Relaxed structures: P63/mmc CrSb(0001) on Fm-3m TiN(100)

3 cells of CrSb(0001) on 5 of TiN(100), with [11-20] along [001]; the film is strained by +1.7% and −2.1% in the plane and +0.2% along its normal. The learned potential PET-MAD placed the film on the substrate, for up to three pairs of terminations. DFT then relaxed up to 6 Å on each side of the interface, with the rest of the substrate held and the rest of the film rigid, and the same atoms of each slab alone.

The interface (15 Cr, 30 N, 15 Sb and 30 Ti atoms), relaxed in r2SCAN+rVV10:
90
Lattice="2.9929 2.9929 0 -8.9787 5.9858 0 0 0 38.4" pbc="T T F"
N -2.991 2.993 6.799
N 0.001 2.993 6.799
N -8.977 5.985 6.799
N -5.984 5.985 6.799
N -2.992 5.985 6.799
Ti -1.496 1.494 6.981
Ti -4.489 4.487 6.981
Ti -1.496 4.487 6.981
Ti -7.482 7.48 6.981
Ti -4.489 7.48 6.981
N -1.497 1.495 8.962
Ti -2.995 2.991 8.982
Ti -0.002 2.991 8.982
Ti 2.991 2.991 8.982
N -4.49 4.488 8.962
N -1.497 4.488 8.962
Ti -5.988 5.984 8.982
Ti -2.995 5.984 8.982
N -7.482 7.48 8.962
N -4.49 7.48 8.962
Ti -1.499 1.496 11.062
Ti 1.494 1.496 11.062
N -2.993 2.992 11.092
N 0 2.992 11.092
N 2.992 2.992 11.092
Ti -4.492 4.489 11.062
Ti -1.499 4.489 11.062
N -5.986 5.984 11.092
N -2.993 5.984 11.092
Ti -4.492 7.482 11.062
Ti 0.001 0.006 13.219
N -1.501 1.492 13.18
N 1.501 1.502 13.177
Ti -2.995 2.982 13.213
Ti -0.001 2.988 13.217
N -4.492 4.488 13.156
N -1.504 4.478 13.176
Ti -5.986 5.995 13.21
Ti -2.995 5.984 13.208
N -4.483 7.489 13.172
Ti -1.513 1.457 15.304
Ti 1.519 1.542 15.31
N -3.022 2.963 15.313
N -0.021 2.976 15.309
Ti -4.495 4.48 15.261
Ti -1.53 4.46 15.296
N -8.951 6.008 15.314
N -5.961 6.013 15.305
N -2.997 5.981 15.301
Ti -4.458 7.514 15.283
Ti -3.096 2.927 17.331
Ti -0.136 2.947 17.316
Ti -8.821 6.035 17.338
Ti -3.01 5.967 17.313
Ti -5.887 6.058 17.304
N -4.501 4.478 17.366
N -1.528 1.406 17.527
N 1.557 1.603 17.509
N -1.581 4.431 17.494
N -4.408 7.533 17.483
Cr 1.469 3.009 19.31
Cr -2.062 4.181 19.482
Cr -6.752 4.76 19.459
Sb -4.199 5.491 20.707
Sb -8.171 6.681 20.708
Sb 0.083 4.85 20.821
Cr -6.484 4.92 22.127
Cr 1.58 2.998 22.15
Cr -2.305 4.108 22.192
Sb -0.704 2.336 23.545
Sb -4.683 3.368 23.544
Sb -5.743 7.275 23.51
Cr 1.587 3.023 24.92
Cr -2.403 4.021 24.92
Cr -6.394 5.019 24.92
Sb -0.075 4.686 26.299
Sb -4.066 5.684 26.299
Sb -8.056 6.681 26.299
Cr 1.587 3.023 27.677
Cr -2.403 4.021 27.677
Cr -6.394 5.019 27.677
Sb -0.741 2.358 29.055
Sb -4.731 3.356 29.055
Sb -5.729 7.346 29.055
Cr 1.587 3.023 30.433
Cr -2.403 4.021 30.433
Cr -6.394 5.019 30.433
Sb -0.075 4.686 31.811
Sb -4.066 5.684 31.811
Sb -8.056 6.681 31.811

The strained slab of P63/mmc CrSb(0001) alone (15 Cr and 15 Sb atoms), relaxed in r2SCAN+rVV10:
30
Lattice="2.9929 2.9929 0 -8.9787 5.9858 0 0 0 25.6" pbc="T T F"
Cr 1.523 2.97 6.646
Cr -2.468 3.968 6.646
Cr -6.458 4.965 6.646
Sb -0.173 4.664 7.936
Sb -4.163 5.661 7.936
Sb -8.154 6.659 7.936
Cr 1.514 2.979 9.351
Cr -2.477 3.977 9.351
Cr -6.467 4.974 9.351
Sb -0.792 2.293 10.708
Sb -4.783 3.291 10.708
Sb -5.78 7.281 10.708
Cr 1.51 2.982 12.111
Cr -2.48 3.98 12.111
Cr -6.471 4.978 12.111
Sb -0.153 4.645 13.489
Sb -4.143 5.643 13.489
Sb -8.134 6.641 13.489
Cr 1.51 2.982 14.867
Cr -2.48 3.98 14.867
Cr -6.471 4.978 14.867
Sb -0.818 2.317 16.246
Sb -4.808 3.315 16.246
Sb -5.806 7.306 16.246
Cr 1.51 2.982 17.624
Cr -2.48 3.98 17.624
Cr -6.471 4.978 17.624
Sb -0.153 4.645 19.002
Sb -4.143 5.643 19.002
Sb -8.134 6.641 19.002
